Relaxed structures from a DFT study of Zr7P4 (C2/m)

They can include metastable forms and reference structures, such as a clean host or a free molecule. Learned potentials proposed many of the starting structures, and made any amorphous part.

A crystal (Zr7P4), relaxed in rev-vdW-DF2:
{"group": "C2/m", "cell": {"a": 15.802, "b": 3.612, "c": 14.761, "beta": 104.89}, "sites": [["P", "4i", 0.0627, 0, 0.852], ["P", "4i", 0.1268, 0.5, 0.4], ["P", "4i", 0.1305, 0.5, 0.6599], ["P", "4i", 0.1776, 0, 0.1106], ["Zr", "2a", 0, 0, 0], ["Zr", "2d", 0, 0.5, 0.5], ["Zr", "4i", 0.0036, 0, 0.6665], ["Zr", "4i", 0.0683, 0.5, 0.1668], ["Zr", "4i", 0.1602, 0.5, 0.9692], ["Zr", "4i", 0.1769, 0, 0.5427], ["Zr", "4i", 0.195, 0, 0.3096], ["Zr", "4i", 0.205, 0, 0.7967]]}
